Relaxed structures: amorphous SiO2/HfO2 with an oxide layer of 75% Yb and 25% Ca

Each slab has the added oxide between SiO2 below and HfO2 above. Learned potentials melted, quenched and relaxed it. DFT then relaxed only its middle, for up to 12 steps.

A slab (Ca2Hf24O107Si24Yb6), relaxed in r2SCAN:
163
Lattice="10.5 0 0 0 10.5 0 0 0 29" pbc="T T F"
O 4.412 6.795 5.246
O 7.144 5.593 5.347
O 6.762 8.245 5.386
O 9.366 8.758 5.394
O 7.743 0.365 5.58
O 1.712 7.989 5.576
O 9.973 4.476 5.829
O 1.966 5.513 5.782
Si 6.051 6.814 5.761
Si 2.872 6.86 5.967
Si 7.913 9.271 5.975
O 7.751 3.126 6.125
Si 8.308 4.665 6.151
Si 0.274 8.526 6.214
O 5.55 1.588 6.256
Si 7.18 1.645 6.455
Si 0.908 4.649 6.688
O 0.64 10.018 6.705
O 3.124 0.401 6.806
O 1.903 3.441 7.211
Si 4.538 0.977 7.374
O 5.881 6.712 7.373
O 10.245 7.582 7.414
O 8.402 5.485 7.548
O 3.268 7.054 7.544
O 7.734 9.245 7.623
Si 1.796 0.036 7.676
O 4.245 4.676 7.749
O 7.498 1.3 8.033
O 0.429 5.288 8.12
Si 4.544 6.226 8.131
Si 3.195 3.532 8.223
Si 9.655 6.299 8.199
O 5.365 10.351 8.224
O 4.045 2.17 8.332
O 1.057 1.199 8.571
Si 6.973 10.341 8.582
O 2.264 9.379 8.722
O 9.142 6.842 9.594
O 4.839 6.478 9.707
O 2.821 3.793 9.772
Si 0.41 1.165 10.057
O 9.565 2.032 10.2
O 7.161 10.218 10.164
Si 1.718 9.137 10.274
O 0.323 10.078 10.412
O 8.575 4.475 10.531
O 1.351 7.551 10.65
Si 8.601 6.057 10.893
O 1.394 1.983 11.118
O 7.213 2.294 11.099
Si 8.723 3.007 11.215
Si 2.157 3.441 11.192
Si 5.476 6.443 11.213
O 7.115 6.554 11.242
O 2.743 9.843 11.252
Si 7.047 0.647 11.499
O 1.333 4.811 11.494
Si 0.915 6.391 11.747
O 5.014 5.087 11.947
O 9.781 6.399 11.972
O 4.956 7.747 12.045
O 5.616 0.796 12.206
O 8.387 0.245 12.338
Yb 5.34 2.988 12.252
O 3.172 3.026 12.416
O 9.086 3.118 12.748
Yb 2.583 0.514 12.936
O 1.592 6.719 13.17
O 0.547 0.008 13.446
Si 9.426 0.038 13.606
Si 4.599 8.196 13.557
O 3.221 9.117 13.725
Ca 3.37 5.258 13.876
O 9.134 9.019 14.173
O 5.659 3.24 14.254
O 5.652 9.203 14.35
Yb 0.629 8.111 14.418
O 4.373 7.016 14.614
Ca 8.011 3.026 14.679
O 8.762 0.912 14.811
O 3.372 0.927 15.112
O 9.923 6.61 15.367
Yb 7.404 9.718 15.36
Yb 3.891 9.498 15.777
Yb 4.566 2.469 15.855
O 2.939 4.272 15.959
O 7.779 4.936 16.041
Si 8.553 6.386 16.107
O 7.529 7.673 16.141
O 1.973 8.287 16.07
O 6.287 0.983 16.23
Hf 2.015 4.282 17.632
O 8.364 2.762 17.732
O 5.562 9.284 17.678
O 8.121 9.852 17.741
O 3.224 2.443 17.795
O 0.686 2.708 17.843
O 5.803 3.01 17.821
O 8.714 6.325 17.795
O 3.049 9.892 17.846
O 1.074 6.159 17.932
Hf 7.133 1.174 18.011
O 6.026 6.216 18.013
Hf 1.734 8.153 17.994
O 0.514 9.846 17.973
Hf 7.261 4.517 18.054
Hf 7.134 8.004 18.171
Hf 1.873 0.994 18.358
O 3.442 4.64 19.046
O 3.406 7.754 19.104
Hf 4.478 9.676 19.329
Hf 4.498 2.75 19.379
Hf 9.761 2.789 19.351
Hf 10.023 6.184 19.386
Hf 9.586 9.796 19.391
O 8.633 4.539 19.53
Hf 4.669 6.199 19.458
O 5.826 0.967 19.613
O 8.607 1.063 19.582
O 8.59 8.039 19.579
O 3.326 0.965 19.777
O 0.609 7.978 19.812
O 0.597 1.057 19.893
O 5.867 4.442 19.901
O 0.622 4.452 19.851
O 5.84 8.029 19.899
O 4.709 2.741 21.507
O 9.963 2.739 21.483
O 4.708 6.24 21.506
O 9.962 6.238 21.483
O 4.708 9.739 21.507
O 9.961 9.739 21.483
O 1.991 2.733 21.692
O 7.236 2.742 21.691
O 1.99 6.235 21.69
O 7.235 6.239 21.691
O 1.991 9.735 21.692
O 7.233 9.74 21.693
Hf 0.876 0.984 21.971
Hf 6.121 0.991 21.988
Hf 0.876 4.484 21.968
Hf 6.121 4.49 21.989
Hf 0.876 7.985 21.968
Hf 6.121 7.989 21.988
Hf 3.456 2.733 23.09
Hf 8.713 2.739 23.071
Hf 3.455 6.234 23.088
Hf 8.713 6.238 23.07
Hf 3.456 9.734 23.09
Hf 8.712 9.738 23.071
O 10.004 0.989 23.439
O 10.007 4.486 23.439
O 10.005 7.989 23.438
O 2.308 0.984 23.511
O 4.751 0.988 23.463
O 7.565 0.992 23.506
O 2.308 4.484 23.506
O 4.752 4.488 23.464
O 7.567 4.491 23.507
O 2.308 7.983 23.506
O 4.752 7.985 23.463
O 7.566 7.989 23.505

A slab (Ca2Hf24O107Si24Yb6), relaxed in r2SCAN:
163
Lattice="10.5 0 0 0 10.5 0 0 0 29" pbc="T T F"
O 4.008 6.889 5.396
O 0.987 2.714 5.534
O 1.86 5.415 5.522
O 1.375 8.033 5.58
O 0.278 0.039 5.727
O 5.607 4.732 5.766
O 6.736 7.254 5.781
O 9.162 8.438 5.934
Si 2.464 6.873 5.993
O 5.872 1.86 6.117
Si 5.41 6.345 6.09
Si 0.933 4.253 6.156
Si 0.179 8.973 6.233
O 9.908 4.815 6.261
Si 1.073 1.298 6.386
O 6.916 9.828 6.38
O 2.594 0.757 6.607
Si 6.163 3.413 6.584
O 7.766 3.491 6.602
Si 7.649 8.38 6.572
Si 6.219 0.589 7.114
Si 8.824 4.387 7.402
O 2.664 7.051 7.613
O 1.383 4.031 7.685
O 5.21 6.527 7.689
O 4.829 0.07 7.81
O 0.377 8.959 7.832
O 0.527 1.597 7.916
Si 3.307 0.58 8.062
O 5.564 3.476 8.084
O 8.032 5.595 8.082
O 7.292 1.156 8.226
O 7.77 8.082 8.182
Si 3.836 6.4 8.54
O 9.531 3.603 8.642
O 3.392 2.081 8.684
Si 0.557 3.048 8.664
O 3.46 4.846 8.663
Si 4.21 3.451 8.948
O 2.446 10.055 9.024
Si 8.071 6.79 9.105
Si 1.111 9.188 9.247
Si 7.389 1.704 9.782
O 9.492 6.735 9.843
O 7.311 3.275 10.024
O 4.162 6.982 10.027
O 1.412 7.74 9.952
O 0.998 2.976 10.19
O 6.878 6.474 10.177
O 8.854 1.27 10.32
O 0.154 9.942 10.261
O 4.504 3.724 10.566
O 6.163 1.028 10.684
Si 0.296 6.902 10.795
Si 5.575 7.134 10.901
O 1.072 5.427 11.069
O 5.92 8.68 11.169
Si 9.716 0.275 11.251
Si 0.696 3.813 11.543
Yb 6.494 4.178 11.625
Yb 3.243 5.122 11.751
O 8.508 9.761 11.804
O 9.703 3.853 12.113
O 5.263 6.093 12.102
O 10.363 7.615 12.123
Si 5.503 1.168 12.207
O 3.929 0.941 12.327
Si 7.039 9.226 12.255
O 10.471 0.961 12.48
O 1.923 3.43 12.511
O 6.062 2.537 12.904
O 6.357 10.48 13.042
O 7.368 7.971 13.175
O 7.653 4.938 13.28
Si 9.172 4.473 13.566
Yb 2.419 1.512 13.659
O 3.113 5.565 13.696
Ca 8.526 1.105 13.927
Hf 9.415 7.851 13.871
O 10.136 5.678 14.011
Ca 6.276 6.397 14.496
O 9.265 3.274 14.644
O 9.358 9.67 14.708
O 0.659 7.867 14.937
O 3.959 1.688 15.173
Si 3.421 5.228 15.227
O 1.721 0.321 15.311
O 4.913 4.566 15.283
O 8.284 6.988 15.3
O 7.367 1.9 15.702
Hf 5.565 2.671 15.815
O 2.267 4.24 15.893
Yb 0.637 6.027 15.921
O 3.162 6.625 16.021
Hf 0.427 9.531 16.06
Hf 8.712 3.249 16.643
Yb 3.26 0.416 16.983
O 9.347 5.192 17.005
O 0.113 2.882 17.099
O 6.168 6.655 17.088
Hf 8.147 6.974 17.239
O 6.732 3.823 17.282
O 10.026 7.829 17.329
O 1.955 9.069 17.415
O 5.112 1.706 17.526
O 9.986 0.027 17.585
O 4.563 9.143 17.769
Hf 2.195 3.866 17.912
Yb 3.158 7.431 17.906
O 1.285 5.672 18.001
O 2.155 1.844 18.18
O 3.907 4.888 18.218
O 8.521 2.187 18.485
O 7.897 8.672 18.543
Hf 5.864 5.315 18.634
Hf 0.068 1.702 18.771
Hf 6.555 2.029 18.887
O 8.044 5.823 18.968
Hf 5.976 8.895 19.067
Hf 9.922 8.986 19.064
Hf 10.045 5.457 19.201
O 0.562 3.681 19.569
O 6.147 0.25 19.695
O 5.489 7.072 19.655
O 0.266 7.239 19.736
O 0.512 0.016 19.773
O 6 3.643 19.754
O 4.456 1.891 21.345
O 9.707 1.894 21.334
O 4.456 5.39 21.345
O 9.71 5.396 21.331
O 4.453 8.898 21.345
O 9.707 8.905 21.331
O 1.738 1.895 21.536
O 6.984 1.892 21.539
O 1.739 5.393 21.533
O 6.984 5.395 21.531
O 1.736 8.897 21.538
O 6.982 8.895 21.532
Hf 0.622 0.147 21.818
Hf 5.868 0.144 21.828
Hf 0.624 3.643 21.816
Hf 5.871 3.643 21.825
Hf 0.626 7.144 21.814
Hf 5.87 7.144 21.826
Hf 3.208 1.892 22.931
Hf 8.462 1.893 22.921
Hf 3.207 5.39 22.929
Hf 8.461 5.395 22.916
Hf 3.206 8.894 22.931
Hf 8.459 8.896 22.917
O 4.504 0.143 23.306
O 9.756 0.147 23.294
O 4.505 3.64 23.301
O 7.315 3.648 23.346
O 9.755 3.646 23.287
O 2.063 7.141 23.347
O 4.505 7.143 23.301
O 7.316 7.146 23.345
O 9.757 7.147 23.284
O 2.06 0.145 23.352
O 7.314 0.142 23.35
O 2.06 3.644 23.352

A slab (Ca2Hf24O107Si24Yb6), relaxed in r2SCAN:
163
Lattice="10.5 0 0 0 10.5 0 0 0 29" pbc="T T F"
O 7.545 0.778 5.187
O 10.329 0.141 5.303
O 1.851 8.677 5.415
O 4.796 1.503 5.531
O 2.401 5.958 5.633
O 2.276 0.732 5.681
O 6.737 3.185 5.699
Si 8.825 0.057 5.915
Si 6.364 1.635 5.944
O 4.416 7.71 5.916
O 8.548 8.969 5.91
Si 1.202 10.078 6.008
O 6.147 5.694 6.11
Si 2.773 7.508 6.068
O 2.776 3.269 6.191
Si 3.366 1.736 6.298
O 0.393 4.509 6.647
Si 2.027 4.667 6.6
Si 6.69 4.343 6.811
O 9.346 6.672 6.851
Si 5.548 6.995 6.872
Si 8.456 7.984 7.176
O 8.913 0.657 7.447
O 8.212 4.478 7.354
O 6.854 7.806 7.384
O 6.475 1.238 7.526
Si 9.656 5.201 7.462
O 0.888 9.844 7.598
O 2.497 7.604 7.667
O 3.584 1.217 7.813
O 5.593 3.934 7.953
O 2.55 5.073 8.088
O 4.798 6.534 8.232
Si 7.773 1.135 8.509
O 9.142 8.653 8.48
Si 3.217 6.475 8.578
Si 0.05 9.358 8.901
O 10.115 5.268 9.01
O 7.597 2.573 9.229
O 4.746 10.153 9.334
Si 3.978 1.057 9.367
Si 6.098 3.268 9.383
O 7.575 10.472 9.604
O 10.249 0.238 9.778
O 4.939 2.267 9.855
O 1.037 8.558 9.944
O 2.871 6.497 10.136
O 10.055 2.887 10.167
O 6.023 7.987 10.25
Si 10.143 4.474 10.427
O 2.758 0.996 10.464
O 6.376 4.366 10.517
Si 5.148 9.225 10.603
Ca 7.845 7.212 10.842
Si 9.986 1.417 10.879
O 3.671 8.785 11.141
O 0.976 4.922 11.207
O 8.828 5.05 11.211
Si 2.079 8.586 11.22
Si 7.599 10.344 11.248
Si 2.281 5.836 11.526
O 8.566 1.122 11.621
O 5.999 10.251 11.641
Si 7.327 4.58 11.839
O 8.33 9.075 11.938
Si 2.139 0.911 11.988
O 0.64 1.533 11.984
O 1.746 7.29 12.189
O 1.756 9.798 12.288
O 3.386 5.132 12.381
O 6.739 5.929 12.485
O 7.582 3.356 12.798
O 2.948 1.533 13.183
Yb 4.881 5.701 13.758
Ca 8.519 9.078 14.243
O 4.163 7.597 14.264
Yb 2.183 8.574 14.404
Yb 8.524 3.437 14.629
O 0.676 3.798 14.763
Yb 2.5 2.645 14.898
O 0.156 9.701 14.888
O 9.178 1.448 15.132
O 3.913 4.271 15.111
O 6.528 4.779 15.053
O 1.31 6.94 15.292
O 6.977 10.308 15.443
O 9.111 5.327 15.525
O 7.159 7.64 15.482
Yb 5.343 8.879 15.48
O 3.401 9.928 15.569
Si 10.358 0.521 15.75
Hf 0.57 5.315 15.95
O 7.151 2.765 16.247
O 1.179 1.286 16.309
O 3.942 2.037 16.362
Hf 7.384 5.964 16.375
Hf 5.253 3.608 16.477
Hf 7.577 0.967 16.865
O 9.558 0.213 17.234
O 5.608 5.526 17.286
Hf 3.636 0.298 17.351
O 4.869 9.005 17.508
O 1.456 4.656 17.595
O 5.726 0.834 17.711
O 1.961 9.725 18.028
O 8.606 5.386 18.098
Hf 0.671 0.832 18.472
O 5.171 3.312 18.581
O 2.339 1.95 18.708
O 7.625 2.088 18.961
O 10.373 2.559 19.105
O 10.449 7.507 19.188
Hf 1.684 3.776 19.307
Yb 5.199 5.361 19.317
O 6.886 7.444 19.262
Hf 8.732 3.648 19.441
Hf 5.316 8.812 19.417
Hf 5.693 1.558 19.55
Hf 1.643 8.455 19.526
O 4.113 0.082 19.643
Hf 8.723 6.688 19.642
O 3.56 7.74 19.61
O 3.285 4.796 19.997
O 10.326 4.936 20.04
O 0.355 10.117 19.991
O 6.723 10.271 20.011
O 7.208 4.929 20.084
O 1.76 3.547 21.602
O 5.262 3.547 21.599
O 8.764 3.549 21.597
O 1.754 8.799 21.595
O 5.263 8.797 21.595
O 8.773 8.799 21.595
O 1.761 0.826 21.789
O 5.262 0.822 21.79
O 8.764 0.825 21.786
O 1.759 6.073 21.791
O 5.26 6.072 21.791
O 8.761 6.075 21.786
Hf 0.009 4.956 22.082
Hf 3.508 4.958 22.084
Hf 7.011 4.959 22.081
Hf 0.012 10.207 22.08
Hf 3.509 10.211 22.078
Hf 7.014 10.21 22.076
Hf 1.761 2.292 23.184
Hf 5.262 2.294 23.181
Hf 8.764 2.292 23.18
Hf 1.758 7.545 23.179
Hf 5.261 7.544 23.178
Hf 8.763 7.544 23.177
O 3.507 8.838 23.546
O 7.014 8.837 23.546
O 0.011 1.141 23.607
O 3.511 1.146 23.605
O 7.013 1.145 23.604
O 0.007 3.584 23.556
O 3.511 3.587 23.557
O 7.013 3.587 23.552
O 0.008 6.393 23.607
O 3.51 6.398 23.606
O 7.011 6.397 23.605
O 0.012 8.836 23.557

A slab (Ca2Hf24O107Si24Yb6), relaxed in r2SCAN:
163
Lattice="10.5 0 0 0 10.5 0 0 0 29" pbc="T T F"
O 3.939 5.173 5.321
O 6.318 6.711 5.298
O 8.316 8.392 5.477
O 9.181 1.003 5.618
O 1.421 1.264 5.552
O 1.202 4.577 5.616
O 3.978 0.631 5.753
O 8.992 4.563 5.815
O 10.44 6.802 5.824
O 5.67 9.144 5.785
O 0.269 9.429 5.753
O 6.534 1.057 5.977
Si 5.37 5.598 5.99
Si 0.126 0.5 6.136
O 6.305 4.277 6.146
Si 6.825 8.054 6.059
Si 2.709 4.539 6.209
Si 9.786 8.22 6.183
Si 10.389 5.257 6.297
Si 5.329 0.082 6.427
Si 2.78 1.459 6.421
O 3.137 3.019 6.506
Si 7.97 1.132 6.7
Si 7.769 4.099 6.804
O 8.038 2.604 7.335
O 4.993 6.322 7.39
O 2.613 5.385 7.593
O 0.086 0.824 7.748
O 7.034 8.044 7.688
O 9.595 8.329 7.798
O 8.042 10.459 7.811
O 2.591 0.856 7.922
O 10.423 5.112 7.932
O 5.168 0.045 8.05
O 7.86 4.992 8.154
Si 3.793 6.082 8.434
Si 8.206 8.943 8.377
Si 1.27 0.757 8.849
Si 9.235 4.966 9.024
O 3.238 7.417 9.162
Si 5.888 10.059 9.524
O 4.399 5.109 9.595
O 7.351 9.196 9.748
O 1.105 9.9 9.715
O 9.342 3.613 9.848
O 1.283 1.973 9.949
O 9.183 6.238 10.073
O 4.731 9.203 10.291
O 6.25 0.812 10.493
O 6.63 6.237 10.567
Si 3.686 8.023 10.607
Si 5.205 5.585 10.93
Si 8.084 6.31 11.287
Si 1.271 9.64 11.308
O 4.263 6.817 11.531
O 2.418 8.532 11.483
Si 1.514 2.122 11.563
Yb 8.929 3.213 11.77
O 1.849 0.519 11.989
O 10.385 9.227 11.982
Si 6.674 0.779 12.098
O 2.845 2.827 12.124
O 5.261 4.479 12.059
O 8.245 7.699 12.075
O 8.216 5.088 12.335
O 0.287 2.624 12.442
O 7.968 10.29 12.447
O 7.216 2.246 12.468
Si 8.918 9.015 12.677
O 5.401 0.309 12.933
Yb 3.62 1.138 13.371
Yb 3.574 4.522 13.397
Ca 6.696 4.112 13.857
O 4.457 2.85 14.34
O 9.255 8.75 14.26
O 0.044 5.74 14.447
O 2.671 10.078 14.549
O 5.077 5.691 14.586
O 4.806 8.34 14.765
O 8.58 3.341 15.088
Hf 0.204 7.518 15.113
O 2.437 4.571 15.201
O 2.272 7.471 15.157
Si 3.313 8.763 15.258
O 1.666 1.992 15.51
Yb 0.243 3.874 15.48
Si 5.41 6.968 15.507
O 6.993 7.218 15.845
Ca 7.822 9.549 16.137
Yb 3.715 2.839 16.354
Hf 1.679 0.338 16.572
O 0.416 9.227 16.584
Hf 7.637 2.944 16.819
Hf 2.701 5.784 16.778
O 10.158 6.78 16.831
O 4.428 6.948 16.842
O 3.264 9.338 16.782
O 5.794 1.939 16.923
O 8.66 1.099 16.978
O 6.696 4.746 16.983
Hf 8.132 6.23 17.299
O 1.299 4.385 17.475
O 9.176 4.39 17.502
O 3.946 4.501 17.55
O 3.149 1.293 17.757
O 8.556 8.301 17.885
O 5.759 8.806 18.025
O 0.689 1.114 18.205
O 2.025 7.13 18.155
Hf 0.234 8.253 18.467
Hf 3.808 8.327 18.548
Hf 9.11 1.13 18.9
Hf 5.764 1.305 18.892
O 7.441 2.526 18.864
Hf 0.072 4.667 18.936
Yb 5.551 4.889 18.906
O 7.202 6.4 19.014
O 1.97 9.447 19.033
Hf 7.128 8.463 19.31
O 7.342 10.492 19.263
Hf 2.274 0.796 19.465
O 9.999 6.518 19.464
O 4.716 2.869 19.584
O 9.965 2.92 19.613
O 4.495 6.67 19.561
O 9.852 9.841 19.574
O 4.308 10.244 19.574
O 0.723 1.242 21.165
O 5.974 1.242 21.167
O 5.974 4.747 21.166
O 0.724 4.751 21.162
O 0.726 8.249 21.164
O 5.975 8.248 21.166
O 3.447 1.252 21.36
O 8.696 1.253 21.36
O 3.447 4.751 21.361
O 8.695 4.752 21.359
O 8.698 8.25 21.36
O 3.447 8.251 21.359
Hf 9.81 3.003 21.649
Hf 4.562 6.503 21.65
Hf 9.812 6.501 21.647
Hf 4.562 10.001 21.649
Hf 9.812 10.002 21.647
Hf 4.561 3.002 21.653
Hf 1.976 1.248 22.749
Hf 1.975 4.75 22.748
Hf 1.976 8.25 22.749
Hf 7.228 8.249 22.75
Hf 7.226 1.249 22.751
Hf 7.227 4.75 22.751
O 0.683 3.002 23.118
O 5.933 3 23.124
O 0.683 6.503 23.121
O 5.933 6.504 23.122
O 0.683 10.001 23.121
O 5.934 10.002 23.122
O 3.124 3 23.177
O 8.374 3.002 23.176
O 3.124 6.5 23.174
O 8.375 6.499 23.175
O 3.123 10 23.173
O 8.375 10 23.173

A slab (Ca2Hf24O107Si24Yb6), relaxed in r2SCAN:
163
Lattice="10.5 0 0 0 10.5 0 0 0 29" pbc="T T F"
O 1.486 5.811 5.232
O 1.448 0.438 5.525
O 2.027 2.975 5.487
O 0.643 8.482 5.588
O 9.312 0.175 5.906
O 3.98 1.221 5.903
Si 1.259 4.335 5.945
O 10.128 4.132 5.984
O 6.756 0.891 6.068
Si 1.515 7.2 6.141
O 5.111 9.277 6.149
Si 0.287 9.986 6.147
Si 2.407 1.551 6.221
O 3.102 7.544 6.354
Si 5.26 0.381 6.474
Si 8.188 0.898 6.88
Si 4.492 8.036 7.032
O 8.543 2.497 7.207
Si 9.067 4.085 7.24
O 7.865 5.227 7.161
O 5.612 6.841 7.228
O 1.867 4.511 7.448
O 0.76 6.857 7.547
O 0.387 9.993 7.771
O 2.063 1.444 7.851
Si 6.961 6.324 8.027
O 5.217 0.581 8.074
O 8.077 10.421 8.226
Si 0.943 5.465 8.368
O 10.018 4.666 8.491
O 7.754 7.709 8.459
O 4.125 8.691 8.489
Si 0.948 0.635 8.772
Si 7.722 9.181 9.19
Si 4.861 9.972 9.182
O 10.22 1.534 9.271
O 6.498 5.574 9.379
O 1.58 5.692 9.845
O 6.235 9.423 9.856
O 1.573 10.289 10.001
O 4.053 0.251 10.348
O 8.731 9.397 10.411
Si 10.099 2.564 10.474
O 0.992 3.315 10.524
O 8.557 3.022 10.683
Si 6.501 5.71 11.012
Si 2.733 10.2 11.149
Si 1.5 4.732 11.171
O 8.078 5.577 11.446
O 5.879 7.085 11.518
O 5.6 4.476 11.608
O 9.832 7.522 11.693
O 2.895 4.401 11.91
O 3.292 8.942 11.937
Si 9.051 8.916 11.912
O 10.023 1.851 12.034
O 0.232 5.172 12.097
O 2.03 0.762 12.244
Si 8.286 2.433 12.212
Si 9.372 6.089 12.275
O 7.384 1.165 12.487
O 10.213 9.87 12.544
Yb 5.366 8.748 12.559
Si 4.383 4.28 12.686
Si 0.486 0.721 12.819
O 7.754 8.835 12.882
O 8.159 3.443 13.406
O 4.634 2.903 13.508
O 4.289 5.55 13.687
O 8.985 6.335 13.822
O 4.843 0.097 14.13
O 0.666 1.192 14.317
Ca 3.058 1.507 14.338
Yb 6.504 1.469 14.397
O 5.309 7.767 14.596
Yb 8.041 8.26 14.983
O 0.156 4.621 15.145
Si 4.894 6.178 15.052
Yb 8.279 4.664 15.156
O 6.261 5.48 15.514
O 9.929 9.013 15.481
Ca 0.362 6.912 15.632
O 6.95 10.033 15.616
Yb 4.888 9.412 15.88
O 7.461 2.709 16.002
O 3.649 6.259 16.128
O 2.654 9.943 16.15
Yb 0.461 0.218 16.159
O 2.227 2.847 16.177
Si 0.803 3.704 16.276
O 8.672 6.523 16.264
O 10.221 2.611 16.811
O 1.191 4.785 17.526
O 9.469 0.557 17.821
Hf 8.262 2.444 17.765
O 1.653 7.833 17.817
O 6.882 8.065 17.828
O 4.229 8.177 17.841
O 4.194 0.91 17.893
O 1.598 0.848 18.013
O 8.842 4.469 18.033
Hf 2.913 6.189 18.033
O 6.988 0.833 18.074
O 3.891 4.325 18.076
Hf 2.877 2.514 18.155
Hf 8.181 6.417 18.161
O 9.428 8.045 18.203
Hf 2.759 9.629 18.223
Hf 8.048 9.658 18.404
O 6.576 2.97 19.086
O 6.49 6.031 19.267
Hf 5.517 0.959 19.443
Hf 0.051 4.415 19.366
Hf 5.464 7.95 19.405
Hf 0.18 0.921 19.488
O 1.379 2.827 19.474
Hf 5.319 4.398 19.494
Hf 0.379 7.792 19.523
O 1.384 6.025 19.615
O 1.312 9.593 19.688
O 9.364 2.575 19.812
O 4.045 6.313 19.805
O 6.572 9.634 19.815
O 4.128 2.579 19.931
O 9.354 6.171 19.911
O 4.07 9.718 19.893
O 9.275 9.843 20.007
O 10.479 0.939 21.549
O 5.232 0.93 21.561
O 5.236 4.432 21.559
O 10.481 4.437 21.553
O 5.236 7.924 21.564
O 10.483 7.934 21.554
O 2.705 0.925 21.745
O 2.705 4.424 21.747
O 7.951 0.94 21.753
O 7.954 4.442 21.758
O 2.709 7.923 21.752
O 7.954 7.936 21.756
Hf 3.822 2.676 22.039
Hf 9.067 2.689 22.038
Hf 3.824 6.173 22.042
Hf 9.069 6.188 22.042
Hf 3.822 9.676 22.044
Hf 9.066 9.689 22.036
Hf 1.232 0.927 23.133
Hf 6.483 0.935 23.147
Hf 1.233 4.425 23.137
Hf 6.483 4.435 23.149
Hf 1.234 7.925 23.138
Hf 6.485 7.932 23.151
O 5.189 2.684 23.516
O 10.439 2.685 23.509
O 5.186 6.176 23.524
O 10.437 6.183 23.515
O 5.186 9.682 23.523
O 10.436 9.688 23.508
O 2.381 2.674 23.56
O 7.632 2.686 23.569
O 2.378 6.172 23.561
O 7.631 6.188 23.575
O 2.377 9.675 23.561
O 7.629 9.686 23.566

A slab (Ca2Hf24O107Si24Yb6), relaxed in r2SCAN:
163
Lattice="10.5 0 0 0 10.5 0 0 0 29" pbc="T T F"
O 3.78 10.468 5.22
O 1.109 0.936 5.298
O 9.047 0.356 5.509
O 6.567 9.819 5.479
O 8.426 7.992 5.637
Si 2.573 0.771 5.979
Si 8.095 9.594 6.011
Si 10.237 1.318 6.133
O 10.096 2.97 6.144
O 6.473 6.124 6.136
Si 5.128 10.182 6.144
O 3.135 2.263 6.318
O 8.878 5.301 6.383
Si 7.968 6.648 6.493
O 5.051 3.951 6.663
O 5.435 1.147 6.826
O 4.681 8.892 7.029
Si 4.541 2.48 7.114
Si 9.962 4.317 7.106
Si 5.628 5.337 7.286
O 0.673 5.413 7.385
O 2.347 10.496 7.415
O 8.275 9.634 7.623
O 10.433 0.871 7.688
O 2.32 7.533 7.804
O 4.578 6.407 7.894
Si 3.906 7.888 8.043
O 7.896 7.128 8.062
Si 0.96 6.769 8.279
O 10.276 7.886 8.267
Si 1.273 0.52 8.519
O 6.603 4.826 8.485
O 9.624 3.639 8.553
Si 8.754 8.41 8.575
O 4.354 2.448 8.72
O 1.996 1.713 9.326
O 4.017 8.366 9.561
O 0.708 10.034 9.705
Si 3.507 1.807 9.908
O 1.223 6.629 9.876
Si 6.936 4.37 9.988
O 4.289 0.408 10.117
O 7.101 2.727 10.087
O 8.839 8.719 10.129
Si 9.712 3.993 10.169
O 8.422 5.014 10.364
O 8.847 0.621 10.479
O 0.757 4.3 10.53
Si 4.437 9.403 10.696
Si 9.875 9.875 10.664
O 5.776 4.781 11.025
Si 1.616 5.599 11.03
O 6.041 9.245 11.04
Si 8.083 1.884 11.085
O 3.225 5.482 11.172
O 3.479 2.525 11.373
O 9.333 2.918 11.353
Si 4.671 5.572 11.93
O 5.223 7.088 12.017
O 3.557 9.399 12.039
O 1.147 1.383 12.12
O 10.335 9.489 12.153
Si 6.386 8.174 12.258
O 7.404 1.59 12.522
O 0.976 5.997 12.476
O 7.835 7.531 12.532
Si 2.378 2.267 12.62
Ca 5.242 0.815 12.988
Yb 1.773 10.056 12.95
O 1.954 3.674 13.252
O 4.58 5.067 13.442
O 6.198 9.241 13.514
O 3.116 1.262 13.678
Si 1.046 4.909 13.737
Ca 8.824 9.24 13.856
Yb 8.664 2.656 13.997
O 7.234 4.335 13.982
O 10 4.417 14.011
Yb 8.446 6.052 14.006
O 9.216 0.675 14.812
O 6.474 6.933 14.906
Hf 5.701 4.992 15.049
O 1.708 5.664 14.958
O 1.536 9.507 15.013
O 9.743 7.394 15.127
O 5.105 3.108 15.326
O 5.404 0.416 15.355
Hf 5.779 8.766 15.43
O 3.858 7.79 15.626
Yb 1.315 7.437 15.818
Si 4.912 1.748 16.117
O 8.251 2.593 16.084
O 7.695 9.206 16.122
O 7.852 5.439 16.36
Hf 1.912 0.119 16.6
Hf 8.878 0.517 16.736
O 3.357 1.507 16.699
O 0.379 1.301 16.948
Yb 8.691 7.419 17.036
O 5.087 5.691 17.221
Hf 8.766 4.023 17.399
O 5.191 8.941 17.444
O 10.15 9.24 17.362
O 10.188 5.506 17.467
Hf 3.881 7.34 17.535
O 5.485 2.023 17.635
O 2.261 8.865 17.639
O 2.197 6.324 17.788
O 8.958 2.03 18.309
O 7.494 10.456 18.485
O 7.227 7.282 18.732
O 2.091 0.646 18.82
Hf 3.698 2.042 18.799
O 2.042 3.363 18.767
O 7.377 4.116 18.811
Hf 0.432 1.978 18.967
Hf 0.963 5.332 18.965
Hf 6.032 5.551 18.985
Hf 0.757 9.097 19.041
Hf 6.248 9.1 19.061
Yb 6.945 1.958 19.162
O 10.118 3.845 19.515
O 4.736 7.238 19.503
O 0 7.28 19.467
O 10.171 0.181 19.622
O 4.9 0.396 19.584
O 4.791 3.7 19.559
O 0.85 2.023 21.155
O 6.103 2.023 21.16
O 0.853 5.519 21.153
O 6.102 5.525 21.161
O 0.852 9.02 21.155
O 6.106 9.02 21.159
O 8.823 2.024 21.348
O 8.826 5.527 21.348
O 8.827 9.024 21.349
O 3.578 2.026 21.357
O 3.576 5.527 21.355
O 3.575 9.028 21.357
Hf 4.691 0.276 21.648
Hf 9.941 0.276 21.637
Hf 4.692 3.777 21.645
Hf 9.94 3.775 21.634
Hf 4.69 7.278 21.647
Hf 9.942 7.275 21.636
Hf 2.104 2.025 22.741
Hf 7.357 2.023 22.742
Hf 2.104 5.523 22.741
Hf 7.359 5.525 22.742
Hf 2.102 9.024 22.742
Hf 7.359 9.022 22.742
O 0.811 0.275 23.11
O 6.065 0.274 23.117
O 0.81 3.775 23.109
O 6.064 3.777 23.118
O 0.81 7.275 23.11
O 6.064 7.28 23.117
O 3.251 0.276 23.172
O 8.507 0.274 23.164
O 3.252 3.775 23.169
O 8.505 3.775 23.161
O 3.25 7.275 23.17
O 8.507 7.273 23.166
